Relaxed surfaces of AlNaO2 (Cm)

Miller indices refer to the conventional cell with roughly a = 5.4 Å, b = 38.1 Å, c = 5.2 Å, beta = 90.0°. A slab's termination, or an adsorbate's site, needn't be the most stable one. Unless it was free, the lattice is the bulk crystal's, which may come from another functional.

A (010) slab (11 Al, 11 Na and 22 O atoms), relaxed in r2SCAN with the first 20 atoms held:
44
Lattice="5.1813 0 0 0.0309 5.5053 0 0 0 32.3805" pbc="T T F"
O 4.839 4.796 12.588
Al 5.194 3.078 12.876
Na 2.513 5.081 12.918
O 1.741 2.911 13.178
O 4.327 2.537 14.301
Na 5.091 0.394 14.61
Al 2.601 2.396 14.621
O 2.219 0.698 14.971
O 2.234 3.451 15.999
Al 2.617 5.149 16.35
Na 5.107 3.146 16.36
O 4.342 5.29 16.669
O 1.725 0.159 17.792
Al 5.178 0.326 18.095
Na 2.497 2.328 18.052
O 4.824 2.043 18.382
O 4.827 4.8 19.491
Al 5.175 3.079 19.776
Na 2.508 5.089 19.908
O 1.707 2.904 20.136
O 4.409 2.478 7.423
Na 5.14 0.341 7.507
Al 2.859 2.256 7.989
O 2.145 0.697 8.096
O 2.235 3.434 9.095
Na 0.019 3.153 9.416
Al 2.618 5.133 9.429
O 4.339 5.296 9.737
O 1.72 0.138 10.867
Al 5.175 0.318 11.174
Na 2.513 2.3 11.161
O 4.823 2.034 11.486
O 4.298 2.55 21.206
Na 5.077 0.421 21.472
Al 2.583 2.41 21.577
O 2.189 0.711 21.923
O 2.237 3.469 22.948
Na 5.107 3.25 23.288
Al 2.605 5.16 23.294
O 4.34 5.302 23.566
O 1.714 0.174 24.728
Al 0.077 0.659 24.705
O 4.792 2.168 25.224
Na 2.512 2.444 25.205

A (010) slab (11 Al, 11 Na and 22 O atoms), relaxed in r2SCAN:
44
Lattice="5.1813 0 0 0.0309 5.5053 0 0 0 32.7626" pbc="T T F"
Na 5.106 0.317 7.555
O 2.209 0.592 7.55
Al 2.686 2.085 8.106
O 4.324 2.567 8.077
O 1.742 2.938 9.257
Al 5.185 3.109 9.501
Na 2.525 4.994 9.475
O 4.845 4.819 9.78
O 4.784 2.076 10.894
Al 5.153 0.354 11.164
Na 2.481 2.353 11.395
O 1.681 0.184 11.55
O 4.293 5.305 12.567
Na 5.121 3.23 12.935
Al 2.598 5.212 12.988
O 2.179 3.558 13.475
O 2.243 0.817 14.311
Na 5.122 0.506 14.545
Al 2.661 2.449 14.76
O 4.392 2.573 14.971
O 1.835 2.781 16.381
Al 5.191 3.259 16.381
O 5.136 4.948 16.381
Na 2.37 5.248 16.381
O 4.392 2.573 17.792
Al 2.661 2.449 18.003
Na 5.122 0.506 18.217
O 2.243 0.817 18.451
O 2.179 3.558 19.288
Na 5.121 3.23 19.828
Al 2.598 5.212 19.775
O 4.293 5.305 20.195
O 1.681 0.184 21.212
Na 2.481 2.353 21.368
Al 5.153 0.354 21.598
O 4.784 2.076 21.869
O 4.845 4.819 22.983
Al 5.185 3.109 23.262
Na 2.525 4.994 23.288
O 1.742 2.938 23.506
Al 2.686 2.085 24.657
O 4.324 2.567 24.686
Na 5.106 0.317 25.207
O 2.209 0.592 25.213

A (110) slab (22 Al, 22 Na and 44 O atoms), relaxed in r2SCAN with the first 36 atoms held:
88
Lattice="5.1813 0 0 0.0155 19.1694 0 0 0 25.6206" pbc="T T F"
Na 0.008 3.457 10.908
O 4.885 14.129 10.947
Al 2.648 17.348 10.867
O 4.347 16.956 11.019
O 2.302 3.739 11.178
Na 2.559 13.843 11.277
Na 0.024 19.01 11.433
O 1.769 15.988 11.547
Al 2.663 10.457 11.837
Al 0.056 15.657 11.772
O 2.318 18.817 11.771
O 4.874 7.298 11.943
O 4.389 10.161 12.022
Na 2.555 6.927 12.288
Na 5.169 12.286 12.329
O 1.803 9.103 12.554
O 2.296 11.972 12.683
Al 0.074 8.828 12.762
Al 2.724 3.536 12.858
O 4.454 3.341 13.009
Al 2.724 0.32 13.325
O 4.454 0.549 13.414
O 1.898 1.976 13.422
Na 0.009 5.444 13.368
O 4.889 15.621 13.516
Na 2.57 16.076 13.742
O 2.246 4.969 13.771
Al 0.071 2.044 13.891
Al 2.679 12.563 14.312
O 4.404 12.9 14.406
Na 0.025 17.804 14.356
O 4.901 8.79 14.503
O 1.818 14.065 14.615
O 2.262 18.374 14.607
Na 2.575 9.158 14.738
Al 0.09 14.388 14.737
O 4.461 2.66 6.981
O 4.458 18.827 7.351
Al 0.016 1.211 7.619
O 1.794 1.205 7.775
Na 0.159 4.888 7.822
Na 2.652 14.97 7.842
Al 3.021 2.597 7.961
O 4.891 14.937 8.118
Al 3.036 19.105 8.316
O 2.21 4.005 8.443
Na 0.072 16.977 8.671
O 4.441 12.119 8.984
O 3.952 1.391 9.128
O 4.84 8.008 9.07
Na 2.564 8.25 9.161
Al 2.792 11.917 9.233
O 1.814 13.287 9.15
Al 0.067 13.698 9.235
O 2.289 17.835 9.183
Na 5.164 10.053 9.806
Al 2.659 4.926 9.912
O 4.374 5.245 9.88
O 1.742 6.36 10.144
O 2.284 10.53 10.073
Al 0.019 6.82 10.253
Na 2.498 1.605 10.795
Na 5.184 10.991 15.191
O 4.352 6.042 15.287
Al 2.637 5.639 15.382
O 1.788 7.198 15.462
O 2.333 11.283 15.463
O 5.147 2.33 15.562
Al 0.073 7.463 15.638
Na 2.381 2.498 16.297
O 4.878 14.928 16.392
Al 2.646 18.276 16.39
O 4.378 17.818 16.475
Na 5.149 4.322 16.623
O 2.293 4.712 16.772
Na 2.592 14.568 16.815
Al 0.185 16.509 16.818
O 1.847 16.736 16.864
O 2.27 0.508 17.242
Na 5.148 0.786 17.174
Al 2.67 11.26 17.245
O 4.842 7.99 17.295
O 4.424 10.907 17.401
Na 2.598 7.343 17.651
Al 0.206 9.546 17.68
O 1.875 9.761 17.823
O 2.273 12.755 17.959
Na 0.011 12.955 18.056

A (130) slab (33 Al, 33 Na and 66 O atoms), relaxed in r2SCAN with the first 64 atoms held:
132
Lattice="5.1813 0 0 0.0464 20.6902 0 0 0 30.7825" pbc="T T F"
Al 2.695 5.55 11.958
Na 0.07 7.302 12.067
O 4.393 5.212 12.208
O 2.364 7.205 12.444
Al 2.786 11.242 12.469
Na 0.071 13.217 12.458
O 4.516 11.094 12.665
O 4.963 16.744 12.672
Na 2.636 17.161 12.802
O 4.932 2.465 12.883
Na 0.065 19.038 12.877
O 1.815 4.417 12.973
O 2.308 12.865 12.972
O 2.374 19.491 13.012
Na 2.606 2.276 13.277
Al 0.102 4.157 13.277
O 1.96 9.886 13.424
Al 2.786 8.263 13.766
O 4.516 8.507 13.791
Al 0.133 10.075 13.858
O 4.424 14.378 14.222
O 1.846 15.479 14.162
Al 0.133 15.879 14.179
Al 2.726 13.965 14.299
Na 0.034 1.051 14.702
Al 2.756 19.847 14.709
O 4.936 4.582 14.969
O 4.482 19.61 14.966
O 2.343 0.842 15.126
Na 2.616 5.08 15.067
Na 0.071 6.909 15.204
O 2.308 7.524 15.296
O 0.069 10.748 15.406
O 4.966 16.828 15.642
Na 2.502 10.868 15.68
Na 0.101 12.85 15.656
O 2.395 13.193 15.842
O 1.895 18.73 15.757
Al 0.167 18.52 16.031
Na 2.647 16.561 16.074
O 1.864 3.37 16.439
Al 2.725 1.841 16.542
O 4.451 2.191 16.544
Al 0.136 3.713 16.471
Al 2.726 7.747 17.006
Na 0.101 9.499 17.115
O 4.424 7.409 17.256
O 2.395 9.402 17.492
Al 2.816 13.439 17.517
Na 0.102 15.414 17.506
O 4.547 13.291 17.713
O 4.994 18.941 17.72
Na 2.667 19.358 17.85
Na 0.049 0.546 17.924
O 4.963 4.663 17.931
O 1.846 6.614 18.021
O 2.339 15.063 18.019
O 2.358 0.998 18.06
Na 2.636 4.473 18.325
Al 0.133 6.354 18.325
O 1.991 12.083 18.472
Al 2.816 10.46 18.814
O 4.547 10.705 18.839
Al 0.164 12.272 18.905
O 4.474 8.739 6.921
Na 0.326 11.896 7.202
O 4.897 14.369 7.63
Na 2.603 14.91 7.635
Na 5.173 16.663 7.778
Al 3.091 9.054 7.909
Al 0.081 7.601 7.971
O 2.257 17.083 8.029
O 2.276 10.537 8.092
O 4.525 6.024 8.185
O 1.86 7.666 8.162
Al 3.099 6.581 9.002
O 1.763 13.202 9.183
Al 0.055 13.717 9.176
Al 2.696 11.766 9.305
O 4.392 12.121 9.273
O 4.042 8.213 9.39
Na 2.726 2.081 9.621
Al 2.694 17.599 9.619
Na 0.094 19.515 9.681
Na 0.155 4.499 9.83
O 4.935 2.396 9.919
O 4.449 17.398 9.904
O 2.343 19.284 10.107
O 2.314 5.681 10.227
Na 0.055 10.625 10.527
O 4.937 14.614 10.673
Na 2.414 8.71 10.799
O 2.321 10.882 10.831
O 1.873 16.535 10.8
Na 2.616 14.459 10.969
Al 0.143 16.341 10.977
Al 0.11 1.532 11.368
O 1.835 1.139 11.45
Al 2.745 20.3 11.476
O 4.467 20.683 11.5
O 1.898 17.686 19.145
O 4.452 16.516 19.24
Al 0.178 17.967 19.165
Al 2.736 16.109 19.375
Na 0.126 3.148 19.694
Al 2.748 1.272 19.753
O 4.472 1.075 20.033
O 2.399 2.995 20.124
O 5.015 6.69 20.067
Na 2.676 7.377 20.121
Na 0.146 9.242 20.167
O 2.399 9.623 20.321
O 0.077 12.951 20.48
O 4.921 18.918 20.653
Al 0.288 20.502 20.682
O 1.871 0.224 20.829
Na 0.107 15.123 20.879
Na 2.52 13.269 21.028
O 2.425 15.608 20.993
Al 2.896 4.115 21.293
Na 2.827 17.953 21.276
O 4.545 4.273 21.595
O 1.939 5.475 21.625
Al 0.2 5.811 21.555
Al 2.767 10.034 22.044
O 4.497 9.607 22.273
Na 0.1 11.886 22.395
O 2.388 11.588 22.546
Al 0.315 8.429 22.895
O 1.983 8.631 22.917
O 4.99 6.789 22.973
Na 2.783 6.65 23.436

A (150) slab (33 Al, 33 Na and 66 O atoms), relaxed in r2SCAN with the first 47 atoms held:
132
Lattice="5.1813 0 0 0.0774 23.4375 0 0 0 27.9345" pbc="T T F"
O 2.358 6.864 11.606
Na 2.533 19.223 11.612
O 4.947 4.108 11.866
Na 2.621 4.544 11.903
Na 0.102 15.254 12
O 2.339 15.875 11.958
O 4.966 12.931 12.272
Na 2.647 13.438 12.261
Na 0.055 0.618 12.416
Na 0.065 9.426 12.772
Al 2.847 22.13 12.852
O 2.293 0.385 12.994
O 4.578 22.027 13.076
Al 2.741 7.578 13.186
O 2.374 9.313 13.231
Na 0.132 18.195 13.308
Al 0.118 3.589 13.523
O 4.466 7.402 13.488
O 1.831 3.195 13.593
Al 2.757 16.461 13.579
O 2.426 18.182 13.698
O 4.409 2.132 13.889
Al 0.167 12.407 13.926
O 4.455 16.185 13.896
O 1.895 12.064 13.969
Al 2.71 1.745 14.054
O 2.022 21.011 14.077
O 4.482 10.935 14.325
Al 2.756 10.594 14.399
O 1.88 6.712 14.45
Al 0.195 21.289 14.46
O 4.951 4.83 14.748
O 4.578 19.744 14.732
Al 0.152 6.566 14.763
O 1.877 15.573 14.815
Al 2.847 19.499 14.761
O 4.994 13.648 15.147
Na 2.632 4.662 15.227
Al 0.164 15.385 15.167
Na 0.086 0.949 15.618
Na 2.667 13.548 15.572
O 2.38 1.323 15.726
O 0.131 22.28 15.827
Na 0.08 9.626 16.028
O 2.389 10.097 16.062
Na 2.564 22.455 16.068
O 4.978 7.341 16.322
Na 2.604 0.601 7.17
O 4.853 0.39 7.361
Na 5.156 11.807 7.463
O 2.201 12.36 7.604
Na 2.58 10.131 7.745
Na 0.144 21.183 7.844
O 4.877 9.598 7.855
Na 0.16 7.098 7.981
O 4.6 18.712 8.448
Na 0.137 14.846 8.564
O 2.317 20.543 8.662
O 2.245 6.279 8.768
Al 2.962 18.981 8.778
Al 0.045 0.333 9.031
O 4.434 4.349 9.06
Al 2.79 4.714 9.082
Al 2.661 13.125 9.061
O 2.29 14.898 9.182
O 1.851 23.364 9.219
O 4.407 13.023 9.42
Al 0.073 9.312 9.509
O 1.806 8.95 9.641
O 2.008 17.771 9.638
Al 2.751 21.963 9.689
O 4.445 22.328 9.656
Al 0.156 17.956 9.901
O 1.846 3.59 9.954
Al 2.711 7.531 9.984
O 4.431 7.793 9.974
O 4.552 16.409 10.107
O 4.941 1.661 10.231
Al 2.819 16.12 10.245
Al 0.106 3.39 10.252
O 1.847 12.425 10.476
Na 2.614 1.496 10.614
Al 0.126 12.216 10.681
O 4.912 10.502 10.773
Na 2.627 10.433 11.124
Na 0.136 21.072 11.198
O 5.046 18.942 11.265
O 2.373 21.447 11.333
Na 0.058 6.434 11.512
Na 2.672 7.759 16.314
Na 0.198 18.445 16.269
O 2.396 19.169 16.445
O 4.996 16.23 16.703
Na 2.725 16.632 16.672
Na 0.1 3.757 16.841
Na 0.125 12.545 17.207
Al 2.79 1.946 17.309
O 2.289 3.581 17.464
O 4.488 1.704 17.652
Al 2.769 10.717 17.684
O 2.389 12.415 17.769
O 1.886 6.363 17.891
Al 0.166 6.65 17.904
Na 0.274 21.495 17.887
O 4.508 10.513 17.998
Al 2.879 19.651 18.073
O 4.459 5.213 18.242
O 1.949 15.201 18.169
Al 0.231 15.485 18.26
O 4.599 19.378 18.316
O 2.58 21.397 18.271
O 1.943 0.79 18.538
Al 2.741 4.948 18.527
O 4.519 14.06 18.646
Al 0.287 9.406 18.848
O 1.951 9.69 18.877
Al 2.774 13.764 18.865
Al 3.068 22.888 18.928
Al 0.169 1.217 19.128
O 4.934 7.841 19.194
Al 0.373 18.268 19.173
O 2.02 18.651 19.233
O 4.658 23.06 19.44
O 5.046 16.703 19.55
Na 2.685 7.418 19.807
O 2.461 4.875 20.224
Na 2.748 16.187 20.168
Na 0.078 4.502 20.301
O 0.253 2.279 20.431
O 2.41 13.84 20.547
Na 0.155 13.588 20.737
Na 2.474 2.758 20.824
